Relaxed crystal structures

WSb2Se5 (P63/mmc), relaxed in r2SCAN+rVV10:
{"group": "P6_3/mmc", "cell": {"a": 3.68, "c": 33.158}, "sites": [["W", "2c", "1/3", "2/3", 0.25], ["Sb", "4f", "1/3", "2/3", 0.0611], ["Se", "2a", 0, 0, 0], ["Se", "4e", 0, 0, 0.2034], ["Se", "4f", "1/3", "2/3", 0.6121]]}

WSb2Se5 (P312), relaxed in r2SCAN+rVV10:
{"group": "P312", "cell": {"a": 6.776, "c": 20.515}, "sites": [["W", "1a", 0, 0, 0], ["W", "3j", 0.4996, 0.5004, 0], ["Se", "2i", "2/3", "1/3", 0.079], ["Se", "6l", 0.1666, 0.3331, 0.0799], ["Se", "2g", 0, 0, 0.2463], ["Se", "2h", "1/3", "2/3", 0.2462], ["Se", "2i", "2/3", "1/3", 0.248], ["Sb", "6l", 0.6666, -0.0029, 0.324], ["Se", "6l", 0.3407, 0.0075, 0.4178], ["Sb", "1b", 0, 0, 0.5], ["Sb", "1d", "1/3", "2/3", 0.5]]}

WSb2Se5 (C2), relaxed in r2SCAN+rVV10:
{"group": "C2", "cell": {"a": 16.882, "b": 5.756, "c": 21.349, "beta": 84.62}, "sites": [["W", "2a", 0, 0, 0], ["W", "4c", 0.1999, 0.0004, 0.0002], ["W", "4c", 0.4002, 0.0009, 0.0004], ["Se", "4c", -0.0089, 0.3341, 0.0776], ["Se", "4c", 0.1904, 0.3364, 0.0771], ["Se", "4c", 0.3907, 0.3349, 0.0779], ["Se", "4c", 0.5909, 0.3345, 0.0775], ["Se", "4c", 0.7909, 0.334, 0.0776], ["Se", "2b", 0, 0.6491, 0.5], ["Sb", "4c", 0.1705, 0.6329, 0.5039], ["Se", "4c", 0.1677, 0.0912, 0.4944], ["Sb", "4c", -0.0191, 0.6195, 0.6341], ["Se", "4c", -0.0288, 0.0932, 0.6411], ["Sb", "4c", 0.146, 0.1238, 0.6436], ["Se", "4c", 0.1481, 0.6057, 0.6319], ["Se", "4c", 0.3098, 0.0818, 0.6431], ["Sb", "4c", -0.0547, 0.1272, 0.7653], ["Se", "4c", -0.0311, 0.5896, 0.7638], ["Se", "4c", 0.1307, 0.1387, 0.7654], ["Sb", "4c", 0.2882, 0.1455, 0.7655], ["Se", "4c", 0.2912, 0.6006, 0.7675]]}

WSb2Se5 (P-1), relaxed in r2SCAN+rVV10:
{"group": "P-1", "cell": {"a": 6.78, "b": 6.778, "c": 40.306, "alpha": 88.11, "beta": 90.8, "gamma": 119.99}, "sites": [["W", "2i", 0.6647, 0.316, 0.0806], ["W", "2i", 0.1663, 0.3174, 0.0807], ["W", "2i", 0.6647, 0.8168, 0.0806], ["W", "2i", 0.1643, 0.8164, 0.0807], ["Se", "2i", 0.3324, 0.6589, 0.0401], ["Se", "2i", 0.8318, 0.6579, 0.0401], ["Se", "2i", 0.3325, 0.158, 0.0401], ["Se", "2i", 0.8334, 0.1588, 0.0401], ["Se", "2i", 0.3307, 0.6426, 0.1213], ["Se", "2i", 0.829, 0.6405, 0.1211], ["Se", "2i", 0.3308, 0.1408, 0.1214], ["Se", "2i", 0.8328, 0.1424, 0.1211], ["Se", "2i", 0.6691, 0.0636, 0.2059], ["Se", "2i", 0.0128, 0.734, 0.2058], ["Se", "2i", 0.3416, 0.3981, 0.2055], ["Sb", "2i", 0.3401, 0.0536, 0.2451], ["Sb", "2i", 0.0063, 0.3914, 0.245], ["Sb", "2i", 0.6728, 0.7237, 0.2452], ["Se", "2i", 0.0108, 0.053, 0.2935], ["Se", "2i", 0.3394, 0.7059, 0.2921], ["Se", "2i", 0.6677, 0.3817, 0.293], ["Sb", "2i", 0.6729, 0.0366, 0.3348], ["Sb", "2i", 0.0012, 0.7027, 0.3347], ["Se", "2i", 0.3359, 0.0321, 0.3775], ["Se", "2i", 0.0086, 0.3592, 0.3766], ["Se", "2i", 0.6626, 0.6862, 0.3759], ["Sb", "2i", 0.0018, 0.0161, 0.4243], ["Sb", "2i", 0.3345, 0.6863, 0.4245], ["Sb", "2i", 0.6693, 0.3487, 0.4244], ["Se", "2i", 0.6664, 0.0088, 0.4637], ["Se", "2i", 0.0026, 0.6755, 0.4638], ["Se", "2i", 0.3331, 0.3395, 0.464]]}

WSb2Se5 (P3), relaxed in r2SCAN+rVV10:
{"group": "P3", "cell": {"a": 6.778, "c": 40.673}, "sites": [["W", "1b", "1/3", "2/3", 0], ["W", "3d", 0.3329, 0.1664, 0.0001], ["Se", "1c", "2/3", "1/3", 0.0403], ["Se", "3d", 0.1668, 0.3336, 0.0403], ["Se", "1c", "2/3", "1/3", 0.9603], ["Se", "3d", 0.1667, 0.3333, 0.9598], ["W", "1c", "2/3", "1/3", 0.1598], ["W", "3d", 0.1676, 0.3336, 0.1598], ["Se", "1b", "1/3", "2/3", 0.1196], ["Se", "3d", 0.3332, 0.1659, 0.1196], ["Se", "1b", "1/3", "2/3", 0.2002], ["Se", "3d", 0.3333, 0.165, 0.1999], ["Se", "3d", 0.6637, -0.0032, 0.2836], ["Sb", "1a", 0, 0, 0.3227], ["Sb", "1b", "1/3", "2/3", 0.3228], ["Sb", "1c", "2/3", "1/3", 0.3227], ["Se", "3d", 0.3334, 0.0014, 0.3702], ["Sb", "3d", 0.6665, -0.0002, 0.4174], ["Se", "1a", 0, 0, 0.4566], ["Se", "1b", "1/3", "2/3", 0.4568], ["Se", "1c", "2/3", "1/3", 0.4567], ["Se", "3d", 0.3305, 0.0001, 0.528], ["Sb", "3d", 0.6694, 0.0001, 0.5672], ["Se", "1a", 0, 0, 0.613], ["Se", "1b", "1/3", "2/3", 0.6158], ["Se", "1c", "2/3", "1/3", 0.6157], ["Sb", "3d", 0.3337, -0.0001, 0.6621], ["Se", "3d", 0.6579, -0.0001, 0.7016], ["Sb", "1a", 0, 0, 0.7602], ["Se", "3d", 0.341, 0.0016, 0.7891], ["Sb", "3d", 0.6677, -0.0012, 0.8367], ["Se", "1a", 0, 0, 0.8756], ["Se", "1b", "1/3", "2/3", 0.8758], ["Se", "1c", "2/3", "1/3", 0.8747]]}

WSb2Se5 (P1), relaxed in r2SCAN+rVV10:
{"group": "P1", "cell": {"a": 12.026, "b": 8.624, "c": 22.051, "alpha": 91.21, "beta": 91.03, "gamma": 65.88}, "sites": [["W", "1a", 0, 0, 0], ["W", "1a", 0.0996, 0.2992, 0.0001], ["W", "1a", 0.2001, 0.5994, 0.0003], ["W", "1a", 0.2991, 0.9001, 0.0017], ["W", "1a", 0.4002, 0.2004, 0.0006], ["W", "1a", 0.5002, 0.5005, 0.0011], ["W", "1a", 0.6006, 0.7993, 0.0006], ["W", "1a", 0.6995, 0.1, -0.0003], ["W", "1a", 0.7991, 0.4006, 0], ["W", "1a", 0.8997, 0.7, -0.001], ["Se", "1a", 0.1336, 0.0694, 0.0764], ["Se", "1a", 0.2343, 0.3682, 0.0755], ["Se", "1a", 0.3348, 0.6676, 0.0768], ["Se", "1a", 0.436, 0.9689, 0.0765], ["Se", "1a", 0.5361, 0.2677, 0.0761], ["Se", "1a", 0.6359, 0.5691, 0.0764], ["Se", "1a", 0.7371, 0.868, 0.0749], ["Se", "1a", 0.8352, 0.1682, 0.0753], ["Se", "1a", 0.9344, 0.4701, 0.0748], ["Se", "1a", 0.0349, 0.7675, 0.0749], ["Se", "1a", 0.1332, 0.061, 0.9249], ["Se", "1a", 0.2327, 0.3614, 0.9248], ["Se", "1a", 0.3324, 0.6629, 0.9256], ["Se", "1a", 0.4318, 0.9611, 0.9265], ["Se", "1a", 0.5316, 0.2644, 0.9249], ["Se", "1a", 0.6314, 0.5626, 0.9249], ["Se", "1a", 0.7311, 0.8622, 0.9239], ["Se", "1a", 0.8319, 0.1626, 0.9247], ["Se", "1a", 0.9322, 0.4609, 0.9241], ["Se", "1a", 0.0329, 0.762, 0.9245], ["Se", "1a", 0.978, 0.9307, 0.2268], ["Se", "1a", 0.3106, 0.9318, 0.2266], ["Se", "1a", 0.6413, 0.9312, 0.226], ["Se", "1a", 0.1482, 0.0724, 0.5158], ["Se", "1a", 0.482, 0.0823, 0.5159], ["Se", "1a", 0.8193, 0.0774, 0.5122], ["Sb", "1a", 0.106, 0.0692, 0.2911], ["Sb", "1a", 0.4383, 0.071, 0.29], ["Sb", "1a", 0.771, 0.0706, 0.2884], ["Sb", "1a", 1.0248, 0.9267, 0.4507], ["Sb", "1a", 0.6845, 0.9437, 0.4501], ["Sb", "1a", 0.3566, 0.9351, 0.4536], ["Se", "1a", 0.87, 0.299, 0.3751], ["Se", "1a", 0.207, 0.2997, 0.3751], ["Se", "1a", 0.5402, 0.3031, 0.3757], ["Se", "1a", 0.2578, 0.7029, 0.3674], ["Se", "1a", 0.5886, 0.706, 0.3692], ["Se", "1a", 0.9227, 0.7036, 0.3669], ["Sb", "1a", 0.9943, 0.4664, 0.4492], ["Sb", "1a", 0.334, 0.4664, 0.4517], ["Sb", "1a", 0.6575, 0.478, 0.4557], ["Sb", "1a", 0.1332, 0.5336, 0.2912], ["Sb", "1a", 0.4642, 0.5379, 0.2918], ["Sb", "1a", 0.799, 0.5295, 0.2909], ["Se", "1a", 0.7753, 0.6622, 0.5137], ["Se", "1a", 0.108, 0.6489, 0.515], ["Se", "1a", 0.44, 0.6594, 0.5192], ["Se", "1a", 0.3557, 0.3516, 0.2268], ["Se", "1a", 0.687, 0.35, 0.2254], ["Se", "1a", 1.0219, 0.347, 0.227], ["Se", "1a", 0.7647, 0.0367, 0.7701], ["Se", "1a", 0.7839, 0.48, 0.7638], ["Se", "1a", 0.3094, 0.9571, 0.6639], ["Se", "1a", 0.3253, 0.4101, 0.6581], ["Sb", "1a", 0.9383, 0.1519, 0.7742], ["Sb", "1a", 0.9512, 0.6481, 0.7739], ["Sb", "1a", 0.1435, 0.7904, 0.6558], ["Sb", "1a", 0.1551, 0.2853, 0.6546], ["Se", "1a", 0.135, 0.7769, 0.7733], ["Se", "1a", 0.1284, 0.3209, 0.7716], ["Se", "1a", 0.9646, 0.1162, 0.657], ["Se", "1a", 0.9581, 0.664, 0.6572], ["Sb", "1a", 0.3426, 0.929, 0.7818], ["Sb", "1a", 0.3458, 0.4277, 0.7768], ["Sb", "1a", 0.7507, 0.0017, 0.6515], ["Sb", "1a", 0.7563, 0.503, 0.6442], ["Se", "1a", 0.4874, 0.6057, 0.7664], ["Se", "1a", 0.4911, 0.0824, 0.7807], ["Se", "1a", 0.6076, 0.3565, 0.6267], ["Se", "1a", 0.6109, 0.8207, 0.6633]]}

WSb2Se5 (P3), relaxed in r2SCAN+rVV10:
{"group": "P3", "cell": {"a": 6.757, "c": 21.247}, "sites": [["W", "1a", 0, 0, 0], ["W", "3d", 0.4986, 0.4979, 0], ["Se", "1c", "2/3", "1/3", 0.0773], ["Se", "3d", 0.1642, 0.3334, 0.0769], ["Se", "1c", "2/3", "1/3", 0.9225], ["Se", "3d", 0.1643, 0.3334, 0.9229], ["Se", "3d", 0.662, 0.0031, 0.2361], ["Sb", "3d", 0.3381, 0.0021, 0.3112], ["Se", "1a", 0, 0, 0.408], ["Se", "1b", "1/3", "2/3", 0.4023], ["Se", "1c", "2/3", "1/3", 0.3994], ["Sb", "3d", 0.6692, -0.0014, 0.4938], ["Se", "3d", 0.3242, -0.0023, 0.5698], ["Sb", "1b", "1/3", "2/3", 0.7016], ["Sb", "1c", "2/3", "1/3", 0.6995], ["Se", "3d", 0.6504, 0.0031, 0.7645]]}

WSb2Se5 (P1), relaxed in r2SCAN+rVV10:
{"group": "P1", "cell": {"a": 11.932, "b": 8.679, "c": 23.552, "alpha": 88.11, "beta": 94.54, "gamma": 64.1}, "sites": [["W", "1a", 0, 0, 0], ["W", "1a", 0.1006, 0.3001, 0.0003], ["W", "1a", 0.2002, 0.6009, -0.0008], ["W", "1a", 0.2998, 0.9008, -0.0007], ["W", "1a", 0.4001, 0.2008, -0.001], ["W", "1a", 0.5002, 0.5009, -0.0004], ["W", "1a", 0.6002, 0.8005, 0.0002], ["W", "1a", 0.7, 0.1002, -0.0008], ["W", "1a", 0.8006, 0.4001, 0.001], ["W", "1a", 0.9004, 0.7002, 0.0002], ["Se", "1a", 0.1495, 0.0503, 0.0714], ["Se", "1a", 0.2503, 0.3515, 0.0707], ["Se", "1a", 0.349, 0.6514, 0.0709], ["Se", "1a", 0.4479, 0.9528, 0.0708], ["Se", "1a", 0.5492, 0.2502, 0.0702], ["Se", "1a", 0.6486, 0.5508, 0.0719], ["Se", "1a", 0.7485, 0.8518, 0.0713], ["Se", "1a", 0.8488, 0.1491, 0.0716], ["Se", "1a", 0.9502, 0.4507, 0.0722], ["Se", "1a", 0.05, 0.7499, 0.0714], ["Se", "1a", 0.1153, 0.0839, 0.9285], ["Se", "1a", 0.2158, 0.3828, 0.928], ["Se", "1a", 0.3169, 0.6836, 0.9278], ["Se", "1a", 0.4173, 0.9824, 0.928], ["Se", "1a", 0.5166, 0.2844, 0.9277], ["Se", "1a", 0.6181, 0.583, 0.9291], ["Se", "1a", 0.717, 0.8818, 0.9282], ["Se", "1a", 0.8164, 0.1848, 0.9288], ["Se", "1a", 0.9169, 0.4816, 0.9294], ["Se", "1a", 0.0159, 0.7833, 0.9282], ["Se", "1a", 0.2078, 0.2643, 0.2164], ["Se", "1a", 0.5278, 0.3468, 0.2109], ["Se", "1a", 0.8749, 0.2985, 0.2127], ["Se", "1a", 0.2139, 0.7979, 0.2199], ["Se", "1a", 0.5776, 0.7527, 0.2119], ["Se", "1a", 0.9227, 0.7123, 0.2137], ["Sb", "1a", 0.0247, -0.0973, 0.2824], ["Sb", "1a", 0.3146, -0.032, 0.2814], ["Sb", "1a", 0.7128, -0.1255, 0.2687], ["Sb", "1a", 0.0108, 0.4079, 0.2771], ["Sb", "1a", 0.3588, 0.4298, 0.2836], ["Sb", "1a", 0.6749, 0.4487, 0.2701], ["Se", "1a", 0.141, 0.0682, 0.352], ["Se", "1a", 0.4738, 0.1258, 0.3518], ["Se", "1a", 0.808, 0.1253, 0.3723], ["Se", "1a", 0.1201, 0.632, 0.3604], ["Se", "1a", 0.4736, 0.569, 0.359], ["Se", "1a", 0.7898, 0.6427, 0.3548], ["Sb", "1a", 0.1599, 0.1152, 0.5802], ["Sb", "1a", 0.26, 0.7446, 0.4296], ["Sb", "1a", 0.5838, 0.7883, 0.4379], ["Sb", "1a", 0.903, 0.8075, 0.428], ["Se", "1a", 0.0655, -0.1115, 0.5022], ["Se", "1a", 0.3925, -0.0768, 0.5021], ["Se", "1a", 0.7127, -0.0824, 0.5], ["Se", "1a", 0.0392, 0.454, 0.4999], ["Se", "1a", 0.3598, 0.4486, 0.4978], ["Se", "1a", 0.6876, 0.4821, 0.4982], ["Sb", "1a", 0.5947, 0.2512, 0.4199], ["Sb", "1a", 0.1693, 0.5823, 0.5621], ["Sb", "1a", 0.4921, 0.6279, 0.5705], ["Sb", "1a", 0.8507, 0.5612, 0.5722], ["Se", "1a", 0.2805, 0.2414, 0.6484], ["Se", "1a", 0.6117, 0.3022, 0.6474], ["Se", "1a", 0.9458, 0.2446, 0.628], ["Se", "1a", 0.2786, 0.801, 0.6408], ["Se", "1a", 0.6324, 0.7379, 0.64], ["Se", "1a", 0.9638, 0.7284, 0.6462], ["Sb", "1a", 0.0804, -0.0781, 0.7307], ["Sb", "1a", 0.395, -0.0581, 0.7175], ["Sb", "1a", 0.7435, -0.0417, 0.7221], ["Sb", "1a", 0.0408, 0.4971, 0.7323], ["Sb", "1a", 0.4369, 0.4005, 0.718], ["Sb", "1a", 0.7277, 0.4631, 0.7168], ["Se", "1a", 0.2264, 0.0251, 0.7906], ["Se", "1a", 0.5434, 0.1024, 0.7827], ["Se", "1a", 0.8775, 0.0724, 0.7863], ["Se", "1a", 0.1774, 0.6181, 0.789], ["Se", "1a", 0.5389, 0.5658, 0.7797], ["Se", "1a", 0.8308, 0.6594, 0.7865]]}

WSb2Se5 (P1), relaxed in r2SCAN+rVV10:
{"group": "P1", "cell": {"a": 11.822, "b": 8.8, "c": 23.064, "alpha": 96.36, "beta": 81.17, "gamma": 125.29}, "sites": [["W", "1a", 0, 0, 0], ["W", "1a", 0.2226, 0.891, 0.0002], ["W", "1a", 0.4444, 0.7804, 0.0006], ["W", "1a", 0.6663, 0.6679, 0.0008], ["W", "1a", 0.8892, 0.5565, 0.0002], ["W", "1a", 0.1107, 0.4457, 0.0002], ["W", "1a", 0.3326, 0.3351, 0.0007], ["W", "1a", 0.556, 0.2244, 0.0001], ["W", "1a", 0.7782, 0.1117, -0.0004], ["Se", "1a", 0.1662, 0.0816, 0.0735], ["Se", "1a", 0.3894, 0.973, 0.0734], ["Se", "1a", 0.6112, 0.8608, 0.0734], ["Se", "1a", 0.8335, 0.7479, 0.0736], ["Se", "1a", 0.0559, 0.6378, 0.0733], ["Se", "1a", 0.2768, 0.5272, 0.0737], ["Se", "1a", 0.4997, 0.4151, 0.0737], ["Se", "1a", 0.7232, 0.303, 0.0727], ["Se", "1a", 0.9442, 0.1911, 0.0727], ["Se", "1a", 0.2055, 0.0698, 0.927], ["Se", "1a", 0.4279, 0.9592, 0.9271], ["Se", "1a", 0.6488, 0.8454, 0.9275], ["Se", "1a", 0.8704, 0.7338, 0.9274], ["Se", "1a", 0.0943, 0.6254, 0.927], ["Se", "1a", 0.3163, 0.5155, 0.9277], ["Se", "1a", 0.5372, 0.4034, 0.9277], ["Se", "1a", 0.7606, 0.2912, 0.9267], ["Se", "1a", 0.9835, 0.1793, 0.9267], ["Se", "1a", -0.0145, -0.1552, 0.2257], ["Se", "1a", 0.318, -0.1592, 0.2263], ["Se", "1a", 0.6519, -0.156, 0.2267], ["Se", "1a", -0.0447, 0.3812, 0.2163], ["Se", "1a", 0.2882, 0.3789, 0.2164], ["Se", "1a", 0.6205, 0.3823, 0.2159], ["Sb", "1a", 0.1967, 0.0219, 0.2959], ["Sb", "1a", 0.5302, 0.0222, 0.2961], ["Sb", "1a", 0.8637, 0.0229, 0.2962], ["Sb", "1a", 0.1663, 0.5266, 0.2816], ["Sb", "1a", 0.4995, 0.5275, 0.2816], ["Sb", "1a", 0.8336, 0.5292, 0.2806], ["Se", "1a", 0.1002, 0.2013, 0.3778], ["Se", "1a", 0.4331, 0.2022, 0.3778], ["Se", "1a", 0.7665, 0.202, 0.3776], ["Se", "1a", 0.0672, 0.7485, 0.3703], ["Se", "1a", 0.4015, 0.7508, 0.3709], ["Se", "1a", 0.7351, 0.7504, 0.3708], ["Sb", "1a", -0.0314, -0.0711, 0.4521], ["Sb", "1a", 0.3018, -0.0706, 0.4521], ["Sb", "1a", 0.6353, -0.0709, 0.452], ["Sb", "1a", 0.0025, 0.4246, 0.4654], ["Sb", "1a", 0.3357, 0.4243, 0.4653], ["Sb", "1a", 0.6693, 0.4244, 0.4652], ["Se", "1a", 0.1838, 0.1123, 0.521], ["Se", "1a", 0.517, 0.1118, 0.5207], ["Se", "1a", 0.8507, 0.1115, 0.5207], ["Se", "1a", 0.215, 0.57, 0.5309], ["Se", "1a", 0.5487, 0.5699, 0.5308], ["Se", "1a", 0.8811, 0.5685, 0.5313], ["Se", "1a", 0.1799, 0.8808, 0.633], ["Se", "1a", 0.5126, 0.8797, 0.6321], ["Se", "1a", 0.8477, 0.8812, 0.6326], ["Sb", "1a", 0.2471, 0.6889, 0.6825], ["Sb", "1a", 0.5812, 0.6895, 0.6815], ["Sb", "1a", 0.9152, 0.6923, 0.6835], ["Sb", "1a", 0.1086, 0.1889, 0.7225], ["Sb", "1a", 0.4408, 0.1834, 0.7228], ["Sb", "1a", 0.7748, 0.1859, 0.7217], ["Se", "1a", 0.3296, 0.3536, 0.7814], ["Se", "1a", 0.6616, 0.3505, 0.782], ["Se", "1a", 0.9946, 0.3557, 0.7815], ["Se", "1a", 0.294, 0.8778, 0.7797], ["Se", "1a", 0.6287, 0.8801, 0.7783], ["Se", "1a", 0.9636, 0.8854, 0.78]]}

WSb2Se5 (R3m), relaxed in r2SCAN+rVV10:
{"group": "R3m", "cell": {"a": 7.269, "c": 42.231}, "sites": [["W", "9b", 0.47, 0.53, 0], ["Se", "3a", 0, 0, 0.3764], ["Se", "9b", 0.8251, 0.1749, 0.0313], ["Se", "9b", 0.167, 0.833, 0.9646], ["Se", "3a", 0, 0, 0.6376], ["Sb", "9b", 0.1627, 0.8373, 0.0968], ["Se", "3a", 0, 0, 0.1381], ["Se", "9b", 0.511, 0.489, 0.1279], ["Sb", "9b", 0.8327, 0.1673, 0.9048], ["Se", "9b", 0.4898, 0.5102, 0.8723]]}

WSb2Se5 (P1), relaxed in r2SCAN+rVV10:
{"group": "P1", "cell": {"a": 11.947, "b": 8.681, "c": 22.945, "alpha": 87.4, "beta": 92.8, "gamma": 64.96}, "sites": [["W", "1a", 0, 0, 0], ["W", "1a", 0.1008, 0.3004, -0.0006], ["W", "1a", 0.2004, 0.6009, -0.0014], ["W", "1a", 0.2997, 0.9007, -0.0014], ["W", "1a", 0.4004, 0.2007, -0.0026], ["W", "1a", 0.5002, 0.501, -0.0011], ["W", "1a", 0.6, 0.8007, -0.0012], ["W", "1a", 0.7002, 0.1003, -0.0009], ["W", "1a", 0.8007, 0.4005, 0.0008], ["W", "1a", 0.9005, 0.7003, -0.0003], ["Se", "1a", 0.1457, 0.0514, 0.0724], ["Se", "1a", 0.2475, 0.3504, 0.0709], ["Se", "1a", 0.3451, 0.6515, 0.0717], ["Se", "1a", 0.4439, 0.9535, 0.0709], ["Se", "1a", 0.5443, 0.2508, 0.0712], ["Se", "1a", 0.6436, 0.5527, 0.0727], ["Se", "1a", 0.7439, 0.8515, 0.072], ["Se", "1a", 0.8447, 0.1502, 0.0733], ["Se", "1a", 0.9467, 0.4511, 0.073], ["Se", "1a", 0.0463, 0.7496, 0.0725], ["Se", "1a", 0.1198, 0.0828, 0.9267], ["Se", "1a", 0.2208, 0.3829, 0.9252], ["Se", "1a", 0.322, 0.6827, 0.9256], ["Se", "1a", 0.4218, 0.9809, 0.9251], ["Se", "1a", 0.523, 0.2834, 0.9253], ["Se", "1a", 0.6241, 0.5807, 0.9268], ["Se", "1a", 0.7229, 0.8816, 0.9262], ["Se", "1a", 0.8219, 0.1839, 0.9275], ["Se", "1a", 0.922, 0.4811, 0.9273], ["Se", "1a", 0.021, 0.7831, 0.9263], ["Se", "1a", 0.1756, 0.3813, 0.2168], ["Se", "1a", 0.5139, 0.3855, 0.2169], ["Se", "1a", 0.8426, 0.3871, 0.2162], ["Se", "1a", 0.2143, 0.8047, 0.218], ["Se", "1a", 0.5489, 0.805, 0.2211], ["Se", "1a", 0.883, 0.8055, 0.2197], ["Sb", "1a", 0.0022, -0.0402, 0.2816], ["Sb", "1a", 0.3398, -0.0347, 0.2837], ["Sb", "1a", 0.6666, -0.0285, 0.2862], ["Sb", "1a", -0.0187, 0.501, 0.2782], ["Sb", "1a", 0.3129, 0.5072, 0.2789], ["Sb", "1a", 0.6478, 0.502, 0.2799], ["Se", "1a", 0.1299, 0.1286, 0.3598], ["Se", "1a", 0.4661, 0.1263, 0.3577], ["Se", "1a", 0.793, 0.126, 0.3599], ["Se", "1a", 0.0939, 0.7068, 0.3621], ["Se", "1a", 0.4224, 0.7036, 0.3624], ["Se", "1a", 0.7578, 0.7126, 0.3646], ["Sb", "1a", 0.251, 0.2886, 0.436], ["Sb", "1a", 0.9089, 0.3008, 0.4377], ["Sb", "1a", 0.2255, 0.8435, 0.4314], ["Sb", "1a", 0.5615, 0.8617, 0.4389], ["Sb", "1a", 0.877, 0.8726, 0.4413], ["Se", "1a", 0.002, 0.0261, 0.506], ["Se", "1a", 0.3454, 0.0176, 0.5055], ["Se", "1a", 0.683, -0.0081, 0.5065], ["Se", "1a", 0.0415, 0.4479, 0.4919], ["Se", "1a", 0.3616, 0.4694, 0.4953], ["Se", "1a", 0.7032, 0.4753, 0.4938], ["Sb", "1a", 0.1712, 0.6036, 0.569], ["Sb", "1a", 0.5033, 0.5858, 0.5697], ["Sb", "1a", 0.823, 0.6158, 0.5696], ["Se", "1a", 0.2483, 0.3407, 0.6414], ["Se", "1a", 0.5892, 0.3268, 0.6425], ["Se", "1a", 0.9196, 0.3393, 0.6441], ["Se", "1a", 0.2957, 0.7516, 0.6333], ["Se", "1a", 0.6262, 0.7474, 0.6352], ["Se", "1a", 0.9548, 0.7656, 0.6404], ["Sb", "1a", 0.0712, -0.043, 0.7203], ["Sb", "1a", 0.401, -0.0334, 0.7222], ["Sb", "1a", 0.7394, -0.0492, 0.7207], ["Sb", "1a", 0.0497, 0.4892, 0.7147], ["Sb", "1a", 0.3841, 0.4894, 0.7176], ["Sb", "1a", 0.7249, 0.4743, 0.7153], ["Se", "1a", 0.2033, 0.0923, 0.7817], ["Se", "1a", 0.533, 0.0908, 0.7823], ["Se", "1a", 0.8719, 0.0809, 0.781], ["Se", "1a", 0.1718, 0.6596, 0.7796], ["Se", "1a", 0.4976, 0.6616, 0.777], ["Se", "1a", 0.8301, 0.6573, 0.7805]]}

WSb2Se5 (P21/c), relaxed in r2SCAN+rVV10:
{"group": "P2_1/c", "cell": {"a": 6.774, "b": 40.979, "c": 6.777, "beta": 119.98}, "sites": [["W", "4e", 0.069, 0.25, 0.1741], ["W", "4e", 0.4307, 0.75, 0.3238], ["Sb", "4e", 0.0044, 0.5883, 0.168], ["Sb", "4e", 0.331, 0, 0.6615], ["Sb", "4e", 0.336, 0.5882, 0.8321], ["Sb", "4e", 0.336, 0.0884, -0.0003], ["Se", "4e", 0.0039, 0.5406, 0.8283], ["Se", "4e", 0.0044, 0.6273, 0.5005], ["Se", "4e", 0.2352, 0.2103, 0.5065], ["Se", "4e", 0.2365, 0.21, 0.0077], ["Se", "4e", 0.2646, 0.71, 0.4907], ["Se", "4e", 0.2638, 0.7102, 0.9896], ["Se", "4e", 0.3241, 0.0404, 0.3277], ["Se", "4e", 0.3284, 0.5428, 0.5003], ["Se", "4e", 0.3342, 0.1269, 0.6726], ["Se", "4e", 0.3381, 0.627, 0.1729]]}
